Relaxed structures from a DFT study of Cr on Cu's site at the 1/2⟨110⟩ edge dislocation in Cu (Fm-3m)

They can include metastable forms and reference structures, such as a clean host or a free molecule. Learned potentials proposed many of the starting structures, and made any amorphous part.

The defect in the dipole's cell (CrCu743, net moment 3.5 μB), relaxed in PBEsol with the first 506 atoms held:
744
Lattice="39.2928 0 0 0.0652 24.6673 2.1821 0 0 8.7284" pbc="T T T"
Cu 5.089 1.185 0.643
Cu 7.713 1.241 0.63
Cu 12.999 1.242 0.629
Cu 15.63 1.194 0.639
Cu 10.354 1.254 0.627
Cu 18.799 7.198 0.646
Cu 23.487 0.863 0.704
Cu 20.872 0.974 0.684
Cu 2.47 1.083 0.664
Cu 18.251 1.096 0.66
Cu 4.413 7.314 0.707
Cu 16.393 7.328 0.745
Cu 6.801 7.376 0.841
Cu 14.007 7.36 0.882
Cu 9.194 7.347 0.952
Cu 11.606 7.337 0.968
Cu 11.69 3.262 1.247
Cu 1.09 3.043 1.344
Cu 19.637 3.057 1.338
Cu 3.714 3.163 1.313
Cu 6.355 3.248 1.277
Cu 14.358 3.248 1.267
Cu 17.007 3.177 1.303
Cu 9.016 3.266 1.251
Cu 25.071 9.005 1.345
Cu 27.552 8.967 1.328
Cu 30.038 8.955 1.322
Cu 32.524 8.962 1.328
Cu 35.009 8.998 1.342
Cu 22.25 2.94 1.364
Cu 24.846 2.852 1.379
Cu 22.6 9.085 1.366
Cu 37.483 9.075 1.36
Cu 0.648 9.191 1.385
Cu 20.147 9.207 1.397
Cu 3.089 9.328 1.43
Cu 17.708 9.346 1.448
Cu 22.742 15.31 1.433
Cu 5.526 9.432 1.498
Cu 15.269 9.433 1.52
Cu 20.303 15.45 1.482
Cu 2.964 15.559 1.514
Cu 5.437 15.64 1.531
Cu 15.375 15.643 1.532
Cu 17.848 15.568 1.511
Cu 7.921 15.679 1.546
Cu 12.893 15.679 1.548
Cu 10.399 9.442 1.607
Cu 12.832 9.444 1.587
Cu 7.966 9.455 1.571
Cu 10.407 15.689 1.554
Cu 10.356 5.27 1.825
Cu 13.034 5.269 1.841
Cu 4.961 5.233 1.935
Cu 15.742 5.24 1.909
Cu 7.671 5.276 1.856
Cu 21.044 5.02 2.031
Cu 38.989 5.01 2.039
Cu 2.3 5.124 2.001
Cu 18.425 5.138 1.986
Cu 28.745 4.833 2.072
Cu 31.298 4.831 2.073
Cu 23.625 4.925 2.056
Cu 26.189 4.862 2.068
Cu 33.853 4.858 2.071
Cu 36.414 4.918 2.061
Cu 23.883 11.112 2.106
Cu 26.346 11.054 2.075
Cu 21.429 11.22 2.137
Cu 1.818 11.341 2.164
Cu 18.982 11.357 2.171
Cu 4.266 11.46 2.203
Cu 6.72 11.522 2.248
Cu 16.533 11.468 2.212
Cu 21.652 17.459 2.234
Cu 22.181 23.559 2.213
Cu 19.561 23.681 2.189
Cu 3.9 23.779 2.171
Cu 16.947 23.789 2.17
Cu 6.506 23.856 2.16
Cu 9.114 23.892 2.158
Cu 11.727 23.894 2.159
Cu 14.338 23.862 2.16
Cu 9.175 11.532 2.286
Cu 11.625 11.528 2.291
Cu 14.078 11.518 2.26
Cu 19.193 17.585 2.266
Cu 4.123 17.67 2.273
Cu 6.636 17.729 2.274
Cu 14.188 17.732 2.275
Cu 16.699 17.677 2.273
Cu 9.154 17.755 2.276
Cu 11.671 17.755 2.277
Cu 3.779 1.138 2.835
Cu 6.399 1.22 2.817
Cu 14.316 1.224 2.814
Cu 16.941 1.15 2.831
Cu 9.031 1.251 2.81
Cu 11.678 1.251 2.809
Cu 24.998 6.94 2.784
Cu 27.512 6.899 2.781
Cu 30.03 6.886 2.78
Cu 32.547 6.896 2.782
Cu 35.064 6.934 2.784
Cu 22.495 7.017 2.787
Cu 37.572 7.008 2.784
Cu 0.765 7.115 2.794
Cu 20.02 7.13 2.805
Cu 3.209 7.248 2.841
Cu 22.18 0.915 2.877
Cu 19.562 1.036 2.854
Cu 17.591 7.269 2.869
Cu 22.69 13.235 2.871
Cu 20.244 13.369 2.907
Cu 3.01 13.484 2.937
Cu 17.794 13.494 2.938
Cu 5.608 7.36 2.953
Cu 15.2 7.36 2.996
Cu 5.47 13.57 2.965
Cu 7.936 13.607 2.993
Cu 10.403 13.612 3.007
Cu 12.869 13.604 2.997
Cu 15.334 13.572 2.97
Cu 20.692 19.578 3.042
Cu 18.099 19.684 3.009
Cu 5.306 19.753 2.991
Cu 7.864 19.8 2.985
Cu 10.417 19.815 2.985
Cu 12.971 19.803 2.987
Cu 15.529 19.76 2.993
Cu 12.81 7.347 3.118
Cu 7.995 7.365 3.088
Cu 10.399 7.336 3.155
Cu 7.683 3.263 3.444
Cu 10.353 3.264 3.428
Cu 13.026 3.259 3.437
Cu 20.946 2.996 3.534
Cu 39.077 2.984 3.539
Cu 2.4 3.104 3.512
Cu 18.324 3.12 3.504
Cu 5.032 3.214 3.477
Cu 15.685 3.222 3.467
Cu 23.833 9.04 3.537
Cu 26.311 8.982 3.518
Cu 28.795 8.958 3.506
Cu 31.281 8.956 3.506
Cu 33.767 8.975 3.517
Cu 36.248 9.031 3.533
Cu 26.14 2.821 3.565
Cu 23.549 2.892 3.555
Cu 21.371 9.142 3.562
Cu 38.715 9.129 3.553
Cu 1.87 9.259 3.587
Cu 18.926 9.278 3.602
Cu 4.307 9.389 3.643
Cu 21.523 15.38 3.643
Cu 14.05 9.445 3.74
Cu 16.489 9.4 3.664
Cu 6.747 9.452 3.719
Cu 19.077 15.513 3.68
Cu 4.199 15.605 3.705
Cu 16.613 15.611 3.704
Cu 6.678 15.664 3.721
Cu 9.164 15.687 3.733
Cu 11.65 15.686 3.735
Cu 14.135 15.665 3.723
Cu 22.108 21.536 3.732
Cu 19.487 21.659 3.703
Cu 3.956 21.751 3.683
Cu 6.545 21.821 3.673
Cu 14.296 21.827 3.674
Cu 16.885 21.76 3.683
Cu 9.128 21.856 3.671
Cu 11.711 21.858 3.672
Cu 9.183 9.448 3.778
Cu 11.615 9.441 3.786
Cu 9.018 5.274 4.016
Cu 11.693 5.269 4.009
Cu 17.093 5.196 4.133
Cu 6.315 5.265 4.074
Cu 14.385 5.262 4.051
Cu 24.909 4.889 4.246
Cu 35.132 4.884 4.25
Cu 22.338 4.968 4.228
Cu 37.699 4.961 4.234
Cu 0.993 5.065 4.204
Cu 19.741 5.077 4.194
Cu 3.622 5.183 4.154
Cu 27.468 4.844 4.253
Cu 30.021 4.828 4.255
Cu 32.575 4.841 4.255
Cu 25.114 11.077 4.273
Cu 22.654 11.16 4.304
Cu 0.595 11.273 4.329
Cu 20.205 11.288 4.336
Cu 5.203 23.822 4.347
Cu 15.642 23.831 4.346
Cu 7.809 23.879 4.34
Cu 10.42 23.897 4.341
Cu 13.033 23.882 4.341
Cu 3.041 11.406 4.365
Cu 17.758 11.419 4.373
Cu 5.492 11.499 4.407
Cu 15.305 11.501 4.418
Cu 22.862 17.388 4.38
Cu 20.428 17.526 4.438
Cu 23.492 23.503 4.407
Cu 20.87 23.62 4.383
Cu 2.595 23.727 4.363
Cu 18.253 23.739 4.361
Cu 7.948 11.531 4.452
Cu 10.4 11.53 4.475
Cu 12.851 11.526 4.461
Cu 17.949 17.636 4.453
Cu 5.379 17.704 4.455
Cu 7.895 17.745 4.457
Cu 12.93 17.747 4.459
Cu 15.445 17.709 4.456
Cu 10.413 17.758 4.459
Cu 20.872 0.974 5.048
Cu 2.47 1.083 5.029
Cu 18.251 1.096 5.024
Cu 5.089 1.185 5.007
Cu 7.713 1.241 4.994
Cu 12.999 1.242 4.993
Cu 15.63 1.194 5.003
Cu 10.354 1.254 4.991
Cu 26.254 6.915 4.964
Cu 28.771 6.889 4.962
Cu 31.288 6.888 4.963
Cu 33.806 6.911 4.966
Cu 23.744 6.974 4.967
Cu 36.32 6.966 4.966
Cu 21.253 7.069 4.975
Cu 38.819 7.058 4.969
Cu 1.993 7.179 4.992
Cu 18.799 7.198 5.011
Cu 23.916 13.183 5.031
Cu 23.487 0.863 5.068
Cu 4.413 7.314 5.071
Cu 16.393 7.328 5.109
Cu 21.467 13.3 5.072
Cu 1.784 13.423 5.105
Cu 19.02 13.436 5.105
Cu 4.239 13.533 5.133
Cu 16.565 13.54 5.136
Cu 6.801 7.376 5.206
Cu 14.007 7.36 5.246
Cu 6.703 13.594 5.162
Cu 9.17 13.612 5.185
Cu 11.636 13.61 5.187
Cu 14.101 13.593 5.167
Cu 22.005 19.517 5.248
Cu 19.391 19.634 5.205
Cu 4.023 19.717 5.18
Cu 16.812 19.727 5.182
Cu 6.586 19.781 5.169
Cu 9.141 19.811 5.166
Cu 11.694 19.812 5.167
Cu 14.249 19.785 5.171
Cu 9.194 7.347 5.316
Cu 11.606 7.337 5.332
Cu 6.355 3.248 5.641
Cu 14.358 3.248 5.632
Cu 9.016 3.266 5.615
Cu 11.69 3.262 5.612
Cu 22.25 2.94 5.728
Cu 24.846 2.852 5.743
Cu 1.09 3.043 5.708
Cu 19.637 3.057 5.702
Cu 3.714 3.163 5.677
Cu 17.007 3.177 5.668
Cu 25.071 9.005 5.709
Cu 27.552 8.967 5.693
Cu 30.038 8.955 5.686
Cu 32.524 8.962 5.692
Cu 35.009 8.998 5.707
Cu 22.6 9.085 5.73
Cu 37.483 9.075 5.724
Cu 0.648 9.191 5.75
Cu 20.147 9.207 5.761
Cu 3.089 9.328 5.794
Cu 17.708 9.346 5.812
Cu 22.742 15.31 5.798
Cu 20.303 15.45 5.846
Cu 5.526 9.432 5.862
Cu 15.269 9.433 5.884
Cu 7.966 9.455 5.936
Cu 2.964 15.559 5.878
Cu 5.437 15.64 5.896
Cu 15.375 15.643 5.896
Cu 17.848 15.568 5.875
Cu 7.921 15.679 5.91
Cu 10.407 15.689 5.918
Cu 12.893 15.679 5.912
Cu 20.795 21.598 5.898
Cu 18.184 21.713 5.874
Cu 5.251 21.791 5.859
Cu 7.837 21.843 5.854
Cu 13.003 21.847 5.855
Cu 15.589 21.798 5.86
Cu 10.42 21.861 5.854
Cu 10.399 9.442 5.971
Cu 12.832 9.444 5.951
Cu 7.671 5.276 6.22
Cu 10.356 5.27 6.189
Cu 13.034 5.268 6.205
Cu 18.425 5.138 6.35
Cu 4.961 5.233 6.299
Cu 15.742 5.24 6.273
Cu 28.745 4.833 6.436
Cu 31.298 4.831 6.437
Cu 23.625 4.925 6.421
Cu 26.189 4.862 6.432
Cu 33.853 4.858 6.435
Cu 36.414 4.918 6.425
Cu 21.044 5.02 6.395
Cu 38.989 5.01 6.403
Cu 2.3 5.124 6.365
Cu 26.346 11.054 6.439
Cu 23.883 11.112 6.471
Cu 21.429 11.22 6.501
Cu 1.818 11.341 6.528
Cu 18.982 11.357 6.535
Cu 3.9 23.779 6.536
Cu 16.947 23.789 6.534
Cu 6.506 23.856 6.524
Cu 9.114 23.892 6.523
Cu 11.727 23.894 6.523
Cu 14.338 23.862 6.525
Cu 4.266 11.46 6.567
Cu 6.72 11.522 6.612
Cu 9.175 11.532 6.65
Cu 14.078 11.518 6.624
Cu 16.533 11.468 6.577
Cu 21.652 17.459 6.599
Cu 19.193 17.585 6.631
Cu 4.123 17.67 6.637
Cu 6.636 17.729 6.638
Cu 14.188 17.732 6.639
Cu 16.699 17.677 6.637
Cu 9.154 17.755 6.641
Cu 11.671 17.755 6.642
Cu 22.181 23.559 6.577
Cu 19.561 23.681 6.553
Cu 11.625 11.528 6.655
Cu 24.998 6.94 7.148
Cu 27.512 6.899 7.145
Cu 30.03 6.886 7.144
Cu 32.547 6.896 7.146
Cu 35.064 6.934 7.148
Cu 37.572 7.008 7.148
Cu 22.18 0.915 7.241
Cu 19.562 1.036 7.218
Cu 3.779 1.138 7.199
Cu 6.399 1.22 7.181
Cu 14.316 1.224 7.178
Cu 16.941 1.15 7.195
Cu 9.031 1.251 7.173
Cu 11.678 1.251 7.173
Cu 22.495 7.017 7.151
Cu 0.765 7.115 7.157
Cu 20.02 7.13 7.168
Cu 3.209 7.248 7.204
Cu 17.591 7.269 7.233
Cu 22.69 13.235 7.235
Cu 5.608 7.36 7.316
Cu 20.244 13.369 7.271
Cu 3.01 13.484 7.302
Cu 17.794 13.494 7.303
Cu 5.47 13.57 7.33
Cu 15.334 13.572 7.334
Cu 7.864 19.8 7.349
Cu 10.417 19.815 7.349
Cu 15.2 7.36 7.36
Cu 7.936 13.607 7.357
Cu 10.403 13.612 7.371
Cu 12.869 13.604 7.362
Cu 20.692 19.578 7.406
Cu 18.099 19.684 7.374
Cu 5.306 19.753 7.355
Cu 12.971 19.803 7.351
Cu 15.529 19.76 7.357
Cu 10.399 7.336 7.519
Cu 12.809 7.347 7.482
Cu 7.995 7.365 7.452
Cu 5.032 3.214 7.841
Cu 15.685 3.222 7.83
Cu 7.683 3.263 7.808
Cu 10.353 3.264 7.792
Cu 13.026 3.259 7.801
Cu 26.14 2.821 7.929
Cu 23.549 2.892 7.919
Cu 20.946 2.996 7.898
Cu 39.077 2.984 7.902
Cu 2.4 3.104 7.875
Cu 18.324 3.12 7.868
Cu 23.833 9.04 7.901
Cu 26.311 8.982 7.882
Cu 28.795 8.958 7.869
Cu 31.281 8.956 7.869
Cu 33.767 8.975 7.881
Cu 36.248 9.031 7.896
Cu 21.371 9.142 7.926
Cu 38.715 9.129 7.917
Cu 1.87 9.259 7.951
Cu 18.926 9.278 7.965
Cu 4.307 9.389 8.007
Cu 16.489 9.4 8.028
Cu 21.523 15.379 8.007
Cu 19.077 15.513 8.045
Cu 3.956 21.751 8.048
Cu 6.545 21.821 8.037
Cu 14.296 21.827 8.038
Cu 16.885 21.76 8.048
Cu 9.128 21.856 8.036
Cu 11.711 21.858 8.036
Cu 9.183 9.448 8.142
Cu 14.05 9.445 8.104
Cu 6.747 9.452 8.083
Cu 4.199 15.605 8.07
Cu 16.613 15.611 8.069
Cu 6.678 15.664 8.086
Cu 9.164 15.687 8.098
Cu 11.65 15.686 8.099
Cu 14.135 15.665 8.088
Cu 22.108 21.536 8.097
Cu 19.487 21.659 8.067
Cu 11.615 9.441 8.15
Cu 6.315 5.265 8.438
Cu 9.018 5.274 8.38
Cu 11.693 5.269 8.373
Cu 14.385 5.262 8.414
Cu 3.622 5.183 8.518
Cu 17.093 5.196 8.497
Cu 27.468 4.844 8.616
Cu 30.021 4.828 8.618
Cu 32.575 4.841 8.619
Cu 24.909 4.889 8.609
Cu 35.132 4.884 8.613
Cu 22.338 4.968 8.592
Cu 37.699 4.961 8.597
Cu 0.993 5.065 8.568
Cu 19.741 5.077 8.558
Cu 25.114 11.077 8.637
Cu 22.654 11.16 8.668
Cu 0.595 11.273 8.693
Cu 20.205 11.288 8.699
Cu 3.041 11.406 8.729
Cu 17.758 11.419 8.737
Cu 22.862 17.388 8.744
Cu 20.87 23.62 8.748
Cu 2.595 23.727 8.727
Cu 18.253 23.739 8.725
Cu 5.203 23.822 8.711
Cu 15.642 23.831 8.711
Cu 7.809 23.879 8.705
Cu 10.42 23.897 8.706
Cu 13.033 23.882 8.706
Cu 5.492 11.499 8.771
Cu 7.948 11.531 8.816
Cu 10.4 11.53 8.839
Cu 12.851 11.526 8.825
Cu 15.305 11.501 8.782
Cu 20.428 17.526 8.803
Cu 17.949 17.636 8.818
Cu 5.379 17.704 8.82
Cu 7.895 17.745 8.822
Cu 12.93 17.747 8.823
Cu 15.445 17.709 8.821
Cu 10.413 17.758 8.824
Cu 23.492 23.503 8.771
Cu 26.254 6.915 9.328
Cu 28.771 6.889 9.326
Cu 31.288 6.888 9.327
Cu 33.806 6.911 9.329
Cu 23.744 6.974 9.331
Cu 36.32 6.966 9.33
Cu 21.253 7.069 9.338
Cu 38.819 7.058 9.332
Cu 1.993 7.179 9.356
Cu 23.916 13.183 9.396
Cu 21.467 13.3 9.436
Cu 1.784 13.423 9.47
Cu 19.02 13.436 9.47
Cu 4.239 13.533 9.498
Cu 16.565 13.54 9.501
Cu 6.703 13.594 9.527
Cu 9.17 13.612 9.549
Cu 14.101 13.593 9.532
Cu 4.023 19.717 9.545
Cu 16.812 19.727 9.546
Cu 6.586 19.781 9.534
Cu 9.141 19.811 9.531
Cu 11.694 19.812 9.532
Cu 14.249 19.785 9.536
Cu 11.636 13.61 9.552
Cu 22.005 19.517 9.613
Cu 19.391 19.634 9.57
Cu 18.184 21.713 10.239
Cu 5.251 21.791 10.224
Cu 7.837 21.843 10.218
Cu 13.003 21.847 10.22
Cu 15.589 21.798 10.224
Cu 10.42 21.861 10.219
Cu 20.795 21.598 10.263
Cu 31.321 0.749 0.712
Cu 26.096 0.788 0.713
Cu 28.703 0.757 0.715
Cu 33.929 0.784 0.71
Cu 36.54 0.865 0.704
Cu 39.147 0.966 0.686
Cu 27.432 2.802 1.385
Cu 30.017 2.782 1.384
Cu 32.599 2.799 1.383
Cu 35.183 2.847 1.379
Cu 37.778 2.935 1.367
Cu 25.179 15.216 1.362
Cu 34.924 15.197 1.377
Cu 37.358 15.31 1.445
Cu 0.507 15.441 1.489
Cu 28.843 17.304 1.914
Cu 31.254 17.289 1.925
Cu 26.446 17.282 2.006
Cu 28.811 11.033 2.053
Cu 31.277 11.028 2.056
Cu 33.745 11.042 2.078
Cu 36.21 11.102 2.104
Cu 38.665 11.209 2.132
Cu 33.65 17.222 2.056
Cu 24.061 17.326 2.143
Cu 36.031 17.327 2.173
Cu 38.451 17.456 2.247
Cu 27.43 23.407 2.243
Cu 30.066 23.401 2.246
Cu 32.722 23.404 2.235
Cu 24.803 23.458 2.234
Cu 35.361 23.47 2.232
Cu 37.971 23.557 2.211
Cu 1.291 23.672 2.191
Cu 1.624 17.575 2.271
Cu 25.142 13.148 2.825
Cu 27.596 13.119 2.781
Cu 30.047 13.11 2.766
Cu 32.499 13.104 2.789
Cu 34.957 13.133 2.832
Cu 30.016 0.744 2.893
Cu 24.791 0.821 2.892
Cu 27.4 0.765 2.897
Cu 32.626 0.762 2.89
Cu 35.23 0.814 2.889
Cu 37.84 0.908 2.877
Cu 1.162 1.025 2.858
Cu 37.408 13.229 2.873
Cu 0.56 13.359 2.909
Cu 0.161 19.569 3.036
Cu 2.742 19.674 3.007
Cu 23.332 19.458 3.098
Cu 36.84 19.456 3.08
Cu 26.032 19.385 3.181
Cu 28.72 19.374 3.223
Cu 31.386 19.367 3.241
Cu 34.163 19.363 3.175
Cu 26.398 15.199 3.506
Cu 28.833 15.201 3.455
Cu 31.264 15.188 3.464
Cu 33.702 15.169 3.531
Cu 28.726 2.787 3.566
Cu 31.308 2.785 3.566
Cu 33.89 2.817 3.565
Cu 36.478 2.885 3.555
Cu 36.14 15.247 3.595
Cu 23.959 15.253 3.583
Cu 38.577 15.375 3.652
Cu 1.732 15.504 3.686
Cu 38.046 21.535 3.73
Cu 1.362 21.65 3.703
Cu 24.743 21.43 3.768
Cu 27.398 21.388 3.799
Cu 30.064 21.383 3.807
Cu 32.758 21.361 3.767
Cu 35.42 21.427 3.759
Cu 27.639 17.293 4.131
Cu 30.044 17.303 4.086
Cu 32.45 17.276 4.149
Cu 27.578 11.041 4.244
Cu 30.044 11.03 4.233
Cu 32.511 11.032 4.247
Cu 34.978 11.066 4.273
Cu 37.439 11.151 4.3
Cu 25.253 17.288 4.258
Cu 34.839 17.268 4.297
Cu 37.236 17.389 4.401
Cu 0.387 17.518 4.446
Cu 26.114 23.426 4.423
Cu 28.751 23.396 4.427
Cu 31.406 23.384 4.417
Cu 34.035 23.415 4.41
Cu 36.66 23.501 4.403
Cu 39.278 23.614 4.384
Cu 2.872 17.626 4.455
Cu 39.146 0.964 5.05
Cu 26.369 13.127 4.984
Cu 28.822 13.114 4.95
Cu 31.273 13.106 4.956
Cu 33.728 13.11 4.995
Cu 36.183 13.176 5.036
Cu 28.709 0.749 5.076
Cu 31.321 0.748 5.075
Cu 26.096 0.787 5.077
Cu 33.928 0.783 5.074
Cu 36.534 0.857 5.065
Cu 38.63 13.292 5.073
Cu 38.148 19.513 5.239
Cu 1.453 19.624 5.202
Cu 24.678 19.412 5.321
Cu 35.508 19.403 5.299
Cu 27.386 19.376 5.394
Cu 30.053 19.371 5.413
Cu 32.771 19.362 5.371
Cu 30.045 15.197 5.633
Cu 27.434 2.799 5.747
Cu 30.017 2.781 5.748
Cu 32.599 2.798 5.747
Cu 35.183 2.847 5.743
Cu 37.776 2.932 5.73
Cu 25.179 15.216 5.727
Cu 27.615 15.197 5.657
Cu 32.48 15.183 5.671
Cu 34.922 15.203 5.745
Cu 37.358 15.308 5.809
Cu 0.506 15.442 5.853
Cu 34.085 21.391 5.943
Cu 23.423 21.478 5.933
Cu 36.728 21.475 5.927
Cu 0.059 21.593 5.898
Cu 2.661 21.704 5.875
Cu 26.068 21.401 5.968
Cu 28.736 21.382 5.989
Cu 31.42 21.371 5.968
Cu 28.839 17.303 6.278
Cu 31.247 17.288 6.279
Cu 28.81 11.032 6.417
Cu 31.277 11.027 6.42
Cu 33.746 11.042 6.443
Cu 26.445 17.281 6.371
Cu 33.641 17.26 6.398
Cu 36.21 11.102 6.468
Cu 38.664 11.21 6.496
Cu 24.06 17.326 6.508
Cu 36.029 17.323 6.539
Cu 38.45 17.455 6.613
Cu 1.625 17.575 6.635
Cu 27.433 23.405 6.608
Cu 30.083 23.385 6.604
Cu 32.722 23.403 6.593
Cu 24.802 23.459 6.598
Cu 35.345 23.452 6.59
Cu 37.967 23.553 6.575
Cu 1.291 23.672 6.555
Cu 27.595 13.119 7.146
Cu 30.044 13.104 7.128
Cu 37.839 0.908 7.24
Cu 1.161 1.024 7.222
Cu 25.142 13.148 7.19
Cu 32.5 13.103 7.152
Cu 34.958 13.135 7.197
Cu 37.408 13.23 7.238
Cu 30.014 0.747 7.258
Cu 24.792 0.82 7.256
Cu 27.403 0.763 7.258
Cu 32.625 0.765 7.257
Cu 35.232 0.818 7.254
Cu 0.56 13.359 7.272
Cu 0.158 19.569 7.399
Cu 2.741 19.674 7.371
Cu 26.034 19.385 7.543
Cu 34.147 19.38 7.492
Cu 23.332 19.459 7.463
Cu 36.83 19.455 7.45
Cu 28.729 19.374 7.595
Cu 31.416 19.36 7.558
Cu 28.831 15.202 7.821
Cu 31.256 15.172 7.822
Cu 28.725 2.787 7.93
Cu 31.308 2.786 7.93
Cu 33.891 2.819 7.929
Cu 36.479 2.886 7.92
Cu 26.397 15.2 7.871
Cu 33.703 15.175 7.886
Cu 23.959 15.253 7.947
Cu 36.138 15.253 7.962
Cu 38.577 15.375 8.016
Cu 1.732 15.504 8.05
Cu 24.744 21.43 8.133
Cu 32.755 21.388 8.141
Cu 35.405 21.426 8.121
Cu 38.04 21.532 8.092
Cu 1.36 21.649 8.068
Cu 27.402 21.386 8.162
Cu 30.086 21.372 8.166
Cu 30.048 17.31 8.449
Cu 32.438 17.232 8.5
Cu 27.641 17.294 8.496
Cu 27.578 11.04 8.608
Cu 30.043 11.028 8.598
Cu 32.511 11.031 8.611
Cu 34.979 11.066 8.637
Cu 25.254 17.288 8.622
Cu 37.439 11.15 8.664
Cu 34.821 17.294 8.661
Cu 39.276 23.612 8.746
Cu 37.231 17.389 8.765
Cu 0.386 17.517 8.809
Cu 2.871 17.626 8.819
Cu 26.116 23.425 8.786
Cu 28.758 23.39 8.787
Cu 31.401 23.394 8.785
Cu 34.037 23.426 8.779
Cu 36.656 23.499 8.765
Cu 26.37 13.128 9.348
Cu 28.821 13.113 9.314
Cu 31.272 13.103 9.319
Cu 33.728 13.111 9.356
Cu 36.184 13.174 9.399
Cu 38.631 13.293 9.438
Cu 38.153 19.512 9.602
Cu 1.454 19.623 9.565
Cu 24.678 19.412 9.685
Cr 32.781 19.351 9.744
Cu 35.502 19.417 9.665
Cu 27.382 19.376 9.756
Cu 30.067 19.375 9.778
Cu 27.616 15.198 10.021
Cu 30.047 15.196 9.998
Cu 32.48 15.171 10.034
Cu 2.661 21.704 10.238
Cu 26.068 21.401 10.331
Cu 28.732 21.385 10.35
Cu 34.107 21.418 10.327
Cu 23.423 21.478 10.296
Cu 36.737 21.482 10.29
Cu 0.059 21.593 10.261
Cu 31.397 21.396 10.351
